Relaxed structures from a DFT study of Sn on Mo's site at the 1/2⟨111⟩ screw dislocation in Mo (Im-3m)

They can include metastable forms and reference structures, such as a clean host or a free molecule. Learned potentials proposed many of the starting structures, and made any amorphous part.

The defect in the dipole's cell (Mo692Sn), relaxed in PBEsol with the first 510 atoms held:
693
Lattice="26.8772 -24.396 1.3538 26.8772 24.396 -1.3538 0 0 8.1315" pbc="T T T"
Mo 27.551 21.079 -1.038
Mo 37.763 12.198 -0.619
Mo 14.741 12.197 -0.55
Mo 18.612 9.994 -0.378
Mo 33.944 9.976 -0.445
Mo 18.611 14.401 -0.379
Mo 33.944 14.419 -0.445
Mo 18.619 5.584 -0.28
Mo 22.465 7.778 -0.258
Mo 30.125 7.75 -0.296
Mo 26.304 9.98 -0.275
Mo 22.466 12.197 -0.3
Mo 30.128 12.197 -0.337
Mo 26.304 14.414 -0.275
Mo 22.464 16.616 -0.258
Mo 30.125 16.645 -0.294
Mo 30.104 3.303 -0.164
Mo 26.291 5.543 -0.197
Mo 26.291 18.851 -0.195
Mo 30.104 21.093 -0.162
Mo 18.591 1.157 -0.052
Mo 9.552 3.385 -0.087
Mo 22.445 3.35 -0.132
Mo 44.13 5.527 -0.096
Mo 26.25 1.105 -0.048
Mo 26.25 23.29 -0.046
Mo 40.315 3.336 0.076
Mo 9.573 7.785 0.066
Mo 33.864 -3.379 0.217
Mo 18.54 -3.298 0.217
Mo 37.721 -1.165 0.218
Mo 14.756 -1.093 0.219
Mo 40.31 7.77 0.152
Mo 46.767 -3.369 0.291
Mo 13.46 5.582 0.335
Mo 13.452 9.99 0.295
Mo 36.489 9.981 0.348
Mo 36.489 14.414 0.348
Mo 42.921 -1.168 0.367
Mo 4.481 -1.073 0.375
Mo 50.574 -1.123 0.409
Mo 36.49 5.544 0.408
Mo 14.707 -5.544 0.492
Mo 46.715 1.072 0.525
Mo 8.275 1.167 0.533
Mo 17.328 7.789 0.514
Mo 32.672 7.75 0.537
Mo 17.321 12.197 0.467
Mo 32.672 12.197 0.495
Mo 32.671 16.646 0.538
Mo 37.745 -9.991 0.606
Mo 37.737 -5.582 0.565
Mo 21.183 9.991 0.593
Mo 28.854 9.975 0.601
Mo 25.027 12.197 0.622
Mo 21.183 14.403 0.593
Mo 28.854 14.42 0.602
Mo 10.887 -7.77 0.749
Mo 36.44 1.092 0.681
Mo 13.476 1.164 0.683
Mo 32.656 3.297 0.683
Mo 17.332 3.379 0.684
Mo 28.844 5.531 0.683
Mo 21.181 5.573 0.682
Mo 25.023 7.767 0.661
Mo 25.022 16.627 0.661
Mo 21.18 18.821 0.681
Mo 28.843 18.864 0.685
Mo 41.624 -7.786 0.834
Mo 10.882 -3.336 0.824
Mo 28.804 1.088 0.845
Mo 24.998 3.333 0.777
Mo 42.866 3.307 0.773
Mo 8.274 5.585 0.841
Mo 24.997 21.062 0.779
Mo 24.946 -1.106 0.948
Mo 21.143 1.14 0.86
Mo 42.856 7.758 0.922
Mo 7.066 -5.528 0.996
Mo 41.644 -3.385 0.987
Mo 32.605 -1.158 0.952
Mo 17.288 -1.068 1.019
Mo 45.495 -5.585 1.072
Mo 39.037 1.108 1.125
Mo 12.16 3.405 1.129
Mo 39.036 5.555 1.128
Mo 12.16 7.783 1.13
Mo 39.037 9.986 1.128
Mo 49.321 -3.351 1.222
Mo 7.031 -1.067 1.238
Mo 17.254 -5.528 1.26
Mo 36.428 -3.385 1.264
Mo 45.468 -1.158 1.301
Mo 35.217 7.758 1.334
Mo 16.033 9.992 1.327
Mo 35.216 12.198 1.302
Mo 16.033 14.403 1.326
Mo 35.217 16.638 1.335
Mo 36.449 -7.785 1.418
Mo 13.438 -3.337 1.432
Mo 3.176 1.141 1.397
Mo 49.269 1.088 1.41
Mo 16.046 5.584 1.418
Mo 31.4 9.973 1.448
Mo 31.4 14.422 1.449
Mo 13.434 -12.198 1.52
Mo 13.433 -7.771 1.506
Mo 35.207 3.307 1.482
Mo 31.394 5.524 1.536
Mo 19.9 7.787 1.502
Mo 23.747 9.985 1.53
Mo 19.897 12.197 1.456
Mo 27.58 12.197 1.513
Mo 23.747 14.409 1.53
Mo 19.899 16.607 1.502
Mo 31.394 18.871 1.538
Mo 40.328 -9.991 1.648
Mo 41.633 1.091 1.572
Mo 10.846 1.166 1.581
Mo 45.417 3.297 1.571
Mo 6.988 3.379 1.576
Mo 19.891 3.368 1.649
Mo 23.737 5.558 1.61
Mo 27.576 7.757 1.552
Mo 27.576 16.637 1.553
Mo 23.736 18.836 1.611
Mo 40.336 -5.583 1.687
Mo 31.358 1.073 1.729
Mo 16.045 1.166 1.726
Mo 27.551 3.316 1.671
Mo 27.551 21.079 1.672
Mo 27.5 -23.273 1.845
Mo 9.613 -5.544 1.763
Mo 27.5 -1.123 1.845
Mo 23.697 1.122 1.766
Mo 41.583 5.543 1.848
Mo 44.204 -7.79 1.866
Mo 35.151 -1.167 1.885
Mo 19.838 -1.074 1.882
Mo 10.861 5.582 1.923
Mo 41.585 9.981 1.909
Mo 44.208 -3.379 2.035
Mo 5.78 -3.297 2.04
Mo 40.35 -1.167 2.029
Mo 9.564 -1.092 2.039
Mo 15.989 -3.308 2.129
Mo 37.763 7.77 2.105
Mo 37.763 12.198 2.091
Mo 35.15 -5.585 2.193
Mo 1.927 -1.089 2.201
Mo 48.02 -1.142 2.214
Mo 37.759 3.336 2.178
Mo 14.747 7.785 2.193
Mo 14.741 12.197 2.161
Mo 15.98 -7.759 2.277
Mo 51.823 1.105 2.303
Mo 5.729 1.157 2.31
Mo 14.768 3.384 2.347
Mo 18.612 9.994 2.332
Mo 33.944 9.976 2.265
Mo 18.611 14.401 2.332
Mo 33.944 14.419 2.266
Mo 44.165 1.067 2.373
Mo 33.943 5.527 2.351
Mo 18.619 5.584 2.431
Mo 30.125 7.75 2.415
Mo 26.304 9.98 2.436
Mo 22.466 12.197 2.411
Mo 30.128 12.197 2.373
Mo 26.304 14.414 2.436
Mo 30.125 16.645 2.417
Mo 39.037 -12.198 2.483
Mo 12.16 -9.986 2.483
Mo 39.036 -7.784 2.481
Mo 12.16 -5.555 2.483
Mo 39.037 -3.406 2.482
Mo 12.159 -1.109 2.486
Mo 30.104 3.303 2.546
Mo 26.291 5.543 2.514
Mo 22.465 7.778 2.452
Mo 22.464 16.616 2.452
Mo 26.291 18.851 2.515
Mo 30.104 21.093 2.549
Mo 33.908 1.067 2.592
Mo 9.552 3.385 2.624
Mo 22.445 3.35 2.579
Mo 44.13 5.527 2.615
Mo 26.25 1.105 2.663
Mo 18.591 1.157 2.659
Mo 26.25 23.29 2.665
Mo 42.922 -5.586 2.769
Mo 8.331 -3.307 2.838
Mo 22.392 -1.089 2.766
Mo 30.053 -1.141 2.751
Mo 40.315 3.336 2.786
Mo 9.573 7.785 2.777
Mo 33.864 -3.379 2.928
Mo 18.54 -3.298 2.928
Mo 37.721 -1.165 2.929
Mo 14.756 -1.093 2.93
Mo 40.31 7.77 2.862
Mo 46.767 -3.369 3.001
Mo 13.46 5.582 3.046
Mo 13.452 9.99 3.005
Mo 42.921 -1.168 3.078
Mo 4.481 -1.073 3.086
Mo 50.574 -1.123 3.12
Mo 36.49 5.544 3.118
Mo 36.489 9.981 3.058
Mo 36.489 14.414 3.059
Mo 14.707 -5.544 3.203
Mo 46.715 1.072 3.236
Mo 8.275 1.167 3.243
Mo 17.328 7.789 3.224
Mo 32.672 7.75 3.247
Mo 17.321 12.197 3.178
Mo 32.672 12.197 3.205
Mo 32.671 16.646 3.249
Mo 37.745 -14.406 3.317
Mo 14.708 -9.982 3.263
Mo 37.745 -9.991 3.316
Mo 37.737 -5.582 3.276
Mo 21.183 9.991 3.303
Mo 28.854 9.975 3.312
Mo 25.027 12.197 3.332
Mo 21.183 14.403 3.303
Mo 28.854 14.42 3.313
Mo 36.441 1.092 3.392
Mo 13.476 1.164 3.394
Mo 32.656 3.297 3.394
Mo 17.332 3.379 3.394
Mo 28.844 5.531 3.393
Mo 21.181 5.573 3.393
Mo 25.023 7.767 3.371
Mo 25.022 16.627 3.372
Mo 21.18 18.821 3.392
Mo 28.844 18.864 3.396
Mo 10.887 -7.77 3.459
Mo 41.624 -7.786 3.545
Mo 10.882 -3.336 3.535
Mo 24.998 3.333 3.488
Mo 42.866 3.307 3.483
Mo 24.997 21.062 3.489
Mo 21.143 1.14 3.571
Mo 28.804 1.088 3.556
Mo 8.274 5.585 3.552
Mo 42.856 7.758 3.633
Mo 7.066 -5.528 3.707
Mo 41.644 -3.385 3.697
Mo 32.605 -1.158 3.663
Mo 17.288 -1.068 3.73
Mo 24.946 -1.106 3.658
Mo 45.495 -5.585 3.782
Mo 39.037 1.108 3.835
Mo 12.16 3.405 3.839
Mo 39.036 5.555 3.839
Mo 12.16 7.783 3.84
Mo 39.037 9.986 3.839
Mo 49.321 -3.351 3.932
Mo 7.031 -1.067 3.949
Mo 17.254 -5.528 3.97
Mo 36.429 -3.385 3.975
Mo 45.468 -1.158 4.011
Mo 35.217 7.758 4.045
Mo 16.033 9.992 4.037
Mo 35.216 12.198 4.013
Mo 16.033 14.403 4.036
Mo 35.217 16.638 4.045
Mo 36.449 -7.785 4.129
Mo 13.438 -3.337 4.143
Mo 3.176 1.141 4.108
Mo 49.269 1.088 4.12
Mo 16.046 5.584 4.129
Mo 13.434 -12.198 4.23
Mo 13.433 -7.771 4.217
Mo 35.207 3.307 4.193
Mo 31.394 5.524 4.246
Mo 19.9 7.787 4.213
Mo 23.747 9.985 4.24
Mo 31.4 9.973 4.158
Mo 19.897 12.197 4.166
Mo 27.58 12.197 4.223
Mo 23.747 14.409 4.24
Mo 31.4 14.422 4.159
Mo 19.899 16.607 4.212
Mo 31.394 18.871 4.248
Mo 41.633 1.091 4.283
Mo 10.846 1.166 4.292
Mo 45.417 3.297 4.281
Mo 6.988 3.379 4.286
Mo 23.737 5.558 4.321
Mo 27.576 7.757 4.262
Mo 27.576 16.637 4.264
Mo 23.736 18.836 4.321
Mo 40.328 -9.991 4.359
Mo 40.336 -5.583 4.398
Mo 31.358 1.073 4.439
Mo 16.045 1.166 4.437
Mo 27.551 3.316 4.381
Mo 19.891 3.368 4.359
Mo 27.551 21.079 4.383
Mo 9.613 -5.544 4.473
Mo 23.697 1.122 4.476
Mo 27.5 -23.273 4.556
Mo 44.204 -7.79 4.576
Mo 35.151 -1.167 4.596
Mo 19.838 -1.074 4.593
Mo 27.5 -1.123 4.556
Mo 41.583 5.543 4.558
Mo 10.861 5.582 4.634
Mo 41.585 9.981 4.619
Mo 44.209 -3.379 4.746
Mo 40.351 -1.167 4.739
Mo 9.564 -1.092 4.749
Mo 5.78 -3.298 4.751
Mo 15.989 -3.308 4.839
Mo 37.763 7.77 4.815
Mo 37.763 12.198 4.802
Mo 35.15 -5.585 4.903
Mo 1.927 -1.089 4.911
Mo 48.02 -1.142 4.924
Mo 37.759 3.336 4.889
Mo 14.747 7.785 4.903
Mo 14.741 12.197 4.871
Mo 15.98 -7.759 4.987
Mo 51.823 1.105 5.013
Mo 5.729 1.157 5.021
Mo 18.612 9.994 5.043
Mo 33.944 9.976 4.976
Mo 18.611 14.401 5.042
Mo 33.944 14.419 4.976
Mo 44.165 1.067 5.083
Mo 14.768 3.384 5.058
Mo 33.943 5.527 5.062
Mo 18.619 5.584 5.141
Mo 30.125 7.75 5.125
Mo 26.304 9.98 5.146
Mo 22.466 12.197 5.121
Mo 30.128 12.197 5.084
Mo 26.304 14.414 5.146
Mo 30.125 16.645 5.127
Mo 39.037 -12.198 5.193
Mo 12.16 -9.986 5.193
Mo 39.036 -7.784 5.192
Mo 12.16 -5.555 5.193
Mo 39.037 -3.406 5.193
Mo 12.159 -1.109 5.196
Mo 26.291 5.543 5.224
Mo 22.465 7.778 5.163
Mo 22.464 16.616 5.163
Mo 26.291 18.851 5.226
Mo 33.908 1.067 5.302
Mo 30.104 3.303 5.257
Mo 9.552 3.385 5.334
Mo 22.445 3.35 5.289
Mo 44.13 5.527 5.325
Mo 30.104 21.093 5.259
Mo 26.25 1.105 5.373
Mo 18.591 1.157 5.369
Mo 26.25 23.29 5.375
Mo 42.922 -5.586 5.48
Mo 8.331 -3.307 5.549
Mo 22.392 -1.089 5.476
Mo 30.053 -1.141 5.462
Mo 40.315 3.336 5.497
Mo 9.573 7.785 5.487
Mo 33.864 -3.379 5.638
Mo 18.54 -3.298 5.638
Mo 37.721 -1.164 5.639
Mo 14.756 -1.093 5.64
Mo 40.31 7.77 5.573
Mo 46.767 -3.369 5.712
Mo 13.452 9.99 5.716
Mo 42.921 -1.168 5.788
Mo 4.481 -1.073 5.796
Mo 50.574 -1.123 5.83
Mo 36.49 5.544 5.829
Mo 13.46 5.582 5.756
Mo 36.489 9.981 5.769
Mo 36.489 14.414 5.769
Mo 14.707 -5.544 5.913
Mo 46.715 1.072 5.946
Mo 17.328 7.789 5.935
Mo 17.321 12.197 5.888
Mo 32.672 12.197 5.916
Mo 37.745 -14.406 6.027
Mo 14.708 -9.982 5.973
Mo 37.745 -9.991 6.027
Mo 37.737 -5.582 5.986
Mo 8.275 1.167 5.954
Mo 32.672 7.75 5.958
Mo 21.183 9.991 6.014
Mo 28.854 9.975 6.022
Mo 25.027 12.197 6.043
Mo 21.183 14.403 6.014
Mo 28.854 14.42 6.024
Mo 32.671 16.646 5.96
Mo 36.44 1.092 6.102
Mo 13.476 1.164 6.105
Mo 32.656 3.297 6.104
Mo 17.332 3.379 6.105
Mo 28.844 5.531 6.104
Mo 21.181 5.573 6.103
Mo 25.023 7.767 6.082
Mo 25.022 16.627 6.083
Mo 21.18 18.821 6.103
Mo 28.844 18.864 6.107
Mo 10.887 -7.77 6.17
Mo 10.882 -3.336 6.245
Mo 24.998 3.333 6.198
Mo 42.866 3.307 6.194
Mo 24.997 21.062 6.2
Mo 41.624 -7.786 6.255
Mo 21.143 1.14 6.281
Mo 28.804 1.088 6.266
Mo 8.274 5.585 6.262
Mo 42.856 7.758 6.343
Mo 7.066 -5.528 6.417
Mo 41.644 -3.385 6.408
Mo 32.605 -1.158 6.374
Mo 17.288 -1.068 6.44
Mo 24.946 -1.106 6.369
Mo 45.495 -5.585 6.493
Mo 39.037 1.108 6.546
Mo 39.036 5.555 6.55
Mo 39.037 9.986 6.549
Mo 49.321 -3.351 6.643
Mo 12.16 3.405 6.55
Mo 12.16 7.783 6.551
Mo 17.254 -5.528 6.681
Mo 36.428 -3.385 6.685
Mo 45.468 -1.158 6.722
Mo 7.031 -1.067 6.659
Mo 16.033 9.992 6.748
Mo 35.216 12.198 6.724
Mo 16.033 14.403 6.747
Mo 36.449 -7.785 6.839
Mo 3.176 1.141 6.819
Mo 49.269 1.088 6.83
Mo 16.046 5.584 6.839
Mo 35.217 7.758 6.756
Mo 35.217 16.638 6.756
Mo 13.434 -12.198 6.941
Mo 13.433 -7.771 6.927
Mo 13.438 -3.337 6.854
Mo 35.207 3.307 6.903
Mo 19.9 7.787 6.924
Mo 31.4 9.973 6.869
Mo 19.897 12.197 6.877
Mo 27.58 12.197 6.934
Mo 31.4 14.422 6.87
Mo 19.899 16.607 6.923
Mo 41.633 1.091 6.994
Mo 10.846 1.166 7.003
Mo 45.417 3.297 6.992
Mo 6.988 3.379 6.997
Mo 31.394 5.524 6.957
Mo 23.737 5.558 7.032
Mo 27.576 7.757 6.973
Mo 23.747 9.985 6.951
Mo 23.747 14.409 6.951
Mo 27.576 16.637 6.974
Mo 23.736 18.836 7.032
Mo 31.394 18.871 6.959
Mo 40.328 -9.991 7.069
Mo 40.336 -5.583 7.108
Mo 31.358 1.073 7.149
Mo 16.045 1.166 7.148
Mo 27.551 3.316 7.092
Mo 19.891 3.368 7.07
Mo 9.613 -5.544 7.184
Mo 23.697 1.122 7.187
Mo 27.5 -23.273 7.266
Mo 44.204 -7.79 7.287
Mo 35.152 -1.167 7.306
Mo 19.838 -1.074 7.304
Mo 27.5 -1.123 7.266
Mo 41.583 5.543 7.269
Mo 10.861 5.582 7.345
Mo 41.585 9.981 7.329
Mo 40.351 -1.167 7.449
Mo 44.209 -3.379 7.457
Mo 5.78 -3.297 7.462
Mo 15.989 -3.308 7.55
Mo 9.564 -1.092 7.46
Mo 37.763 7.77 7.526
Mo 35.15 -5.585 7.614
Mo 1.927 -1.089 7.622
Mo 48.02 -1.142 7.634
Mo 37.759 3.336 7.599
Mo 14.747 7.785 7.614
Mo 15.98 -7.759 7.698
Mo 51.823 1.105 7.724
Mo 5.729 1.157 7.732
Mo 44.165 1.067 7.793
Mo 14.768 3.384 7.769
Mo 33.943 5.527 7.772
Mo 39.037 -12.198 7.903
Mo 12.16 -9.986 7.904
Mo 39.036 -7.784 7.902
Mo 12.16 -5.555 7.904
Mo 39.037 -3.406 7.904
Mo 12.159 -1.109 7.907
Mo 33.908 1.067 8.012
Mo 42.922 -5.586 8.191
Mo 22.392 -1.089 8.187
Mo 30.053 -1.141 8.172
Mo 8.33 -3.307 8.26
Mo 37.745 -14.406 8.737
Mo 14.708 -9.982 8.684
Mo 4.432 3.365 0.609
Mo 46.679 5.523 0.719
Mo 28.753 -3.348 1.032
Mo 24.904 -18.856 1.095
Mo 24.904 -5.541 1.096
Mo 21.092 -3.304 1.065
Mo 32.58 -18.814 1.182
Mo 21.069 -16.649 1.193
Mo 28.738 -16.627 1.156
Mo 24.897 -14.409 1.18
Mo 21.056 -12.198 1.234
Mo 28.721 -12.198 1.206
Mo 24.897 -9.988 1.18
Mo 28.737 -7.769 1.156
Mo 21.069 -7.748 1.195
Mo 32.58 -5.582 1.18
Mo 17.25 -14.421 1.345
Mo 32.589 -14.403 1.277
Mo 17.25 -9.976 1.346
Mo 32.589 -9.994 1.277
Mo 36.457 -12.198 1.45
Mo 23.645 -21.081 1.938
Mo 23.644 -3.316 1.94
Mo 27.461 -18.84 1.999
Mo 27.461 -5.556 2
Mo 31.308 -3.365 1.962
Mo 23.616 -16.648 2.053
Mo 31.299 -16.611 2.108
Mo 27.484 -14.47 2.051
Mo 23.548 -12.198 2.074
Mo 27.484 -9.925 2.052
Mo 31.299 -7.785 2.108
Mo 23.616 -7.749 2.054
Mo 19.802 -5.524 2.075
Mo 19.793 -14.423 2.161
Mo 31.312 -12.198 2.151
Mo 19.794 -9.974 2.162
Mo 35.166 -14.404 2.285
Mo 15.977 -12.199 2.31
Mo 35.165 -9.993 2.284
Mo 47.968 3.299 2.418
Mo 26.199 -21.065 2.832
Mo 26.198 -3.332 2.833
Mo 22.352 -18.866 2.927
Mo 30.017 -18.823 2.928
Mo 26.174 -16.645 2.948
Mo 26.174 -7.751 2.949
Mo 30.016 -5.573 2.928
Mo 22.352 -5.531 2.929
Mo 22.328 -14.429 3.008
Mo 30.029 -14.413 3.018
Sn 26.178 -12.197 2.991
Mo 22.329 -9.967 3.009
Mo 30.029 -9.983 3.018
Mo 18.523 -16.648 3.072
Mo 33.871 -16.608 3.098
Mo 18.524 -12.198 3.114
Mo 33.876 -12.198 3.143
Mo 33.871 -7.789 3.097
Mo 18.523 -7.75 3.074
Mo 4.43 3.368 3.32
Mo 46.678 5.522 3.429
Mo 28.754 -21.047 3.742
Mo 28.752 -3.349 3.742
Mo 24.904 -18.855 3.806
Mo 24.904 -5.542 3.808
Mo 21.09 -3.301 3.774
Mo 32.58 -18.813 3.892
Mo 21.069 -16.649 3.904
Mo 28.738 -16.626 3.872
Mo 24.858 -14.475 3.909
Mo 28.802 -12.198 3.94
Mo 24.858 -9.922 3.91
Mo 28.738 -7.77 3.872
Mo 21.07 -7.748 3.906
Mo 32.579 -5.583 3.89
Mo 32.589 -14.403 3.989
Mo 21.06 -12.198 3.951
Mo 32.588 -9.993 3.989
Mo 17.251 -14.42 4.055
Mo 17.251 -9.977 4.056
Mo 36.46 -12.198 4.16
Mo 23.644 -21.082 4.648
Mo 27.461 -18.84 4.711
Mo 27.461 -5.556 4.712
Mo 31.306 -3.368 4.673
Mo 23.644 -3.314 4.65
Mo 23.615 -16.648 4.77
Mo 31.3 -16.612 4.82
Mo 27.445 -14.402 4.785
Mo 23.624 -12.198 4.802
Mo 27.445 -9.995 4.784
Mo 31.3 -7.785 4.82
Mo 23.615 -7.749 4.771
Mo 19.8 -5.523 4.785
Mo 19.793 -14.424 4.873
Mo 31.311 -12.198 4.867
Mo 19.793 -9.973 4.873
Mo 35.166 -14.404 4.995
Mo 15.981 -12.198 5.019
Mo 35.166 -9.993 4.994
Mo 47.97 3.303 5.128
Mo 26.199 -21.063 5.543
Mo 26.198 -3.333 5.544
Mo 22.348 -18.873 5.639
Mo 30.018 -18.825 5.639
Mo 30.018 -5.571 5.639
Mo 22.348 -5.524 5.641
Mo 26.177 -16.638 5.663
Mo 22.332 -14.424 5.723
Mo 30.022 -14.412 5.733
Mo 22.333 -9.972 5.724
Mo 30.023 -9.984 5.733
Mo 26.176 -7.757 5.664
Mo 18.525 -16.648 5.783
Mo 33.871 -16.607 5.81
Mo 18.522 -12.198 5.825
Mo 26.17 -12.199 5.762
Mo 33.87 -7.79 5.808
Mo 18.525 -7.75 5.785
Mo 33.883 -12.198 5.857
Mo 4.43 3.368 6.031
Mo 46.676 5.522 6.141
Mo 28.753 -21.05 6.451
Mo 24.903 -18.854 6.514
Mo 24.903 -5.542 6.516
Mo 21.092 -3.304 6.485
Mo 28.752 -3.346 6.451
Mo 32.582 -18.814 6.601
Mo 21.071 -16.649 6.613
Mo 28.73 -16.613 6.574
Mo 24.885 -14.43 6.602
Mo 28.749 -12.198 6.629
Mo 24.884 -9.967 6.602
Mo 28.73 -7.784 6.574
Mo 21.071 -7.748 6.614
Mo 32.582 -5.582 6.599
Mo 32.588 -14.4 6.697
Mo 21.074 -12.198 6.652
Mo 32.588 -9.996 6.696
Mo 17.249 -14.422 6.764
Mo 17.249 -9.975 6.765
Mo 36.456 -12.198 6.87
Mo 23.645 -21.084 7.36
Mo 27.463 -18.838 7.423
Mo 27.463 -5.558 7.424
Mo 31.306 -3.369 7.384
Mo 23.645 -3.313 7.363
Mo 23.623 -16.634 7.483
Mo 31.298 -16.611 7.532
Mo 27.458 -14.425 7.493
Mo 23.6 -12.198 7.512
Mo 27.458 -9.971 7.494
Mo 23.623 -7.763 7.485
Mo 31.297 -7.785 7.531
Mo 19.799 -5.523 7.498
Mo 19.793 -14.422 7.584
Mo 31.295 -12.198 7.58
Mo 19.794 -9.975 7.585
Mo 35.168 -14.405 7.708
Mo 15.981 -12.198 7.73
Mo 35.168 -9.991 7.707
Mo 47.969 3.302 7.84
Mo 26.2 -21.063 8.252
Mo 22.351 -18.868 8.347
Mo 30.021 -18.829 8.346
Mo 26.169 -12.198 8.348
Mo 30.02 -5.567 8.346
Mo 22.351 -5.529 8.349
Mo 26.199 -3.333 8.254
Mo 26.172 -16.639 8.365
Mo 22.335 -14.428 8.425
Mo 30.024 -14.407 8.435
Mo 22.335 -9.969 8.426
Mo 30.024 -9.989 8.435
Mo 26.172 -7.757 8.366
Mo 18.524 -16.647 8.493
Mo 33.87 -16.608 8.518
Mo 18.515 -12.198 8.534
Mo 18.524 -7.75 8.494
Mo 33.869 -7.789 8.517
Mo 33.879 -12.198 8.564
Mo 28.754 -21.048 9.164
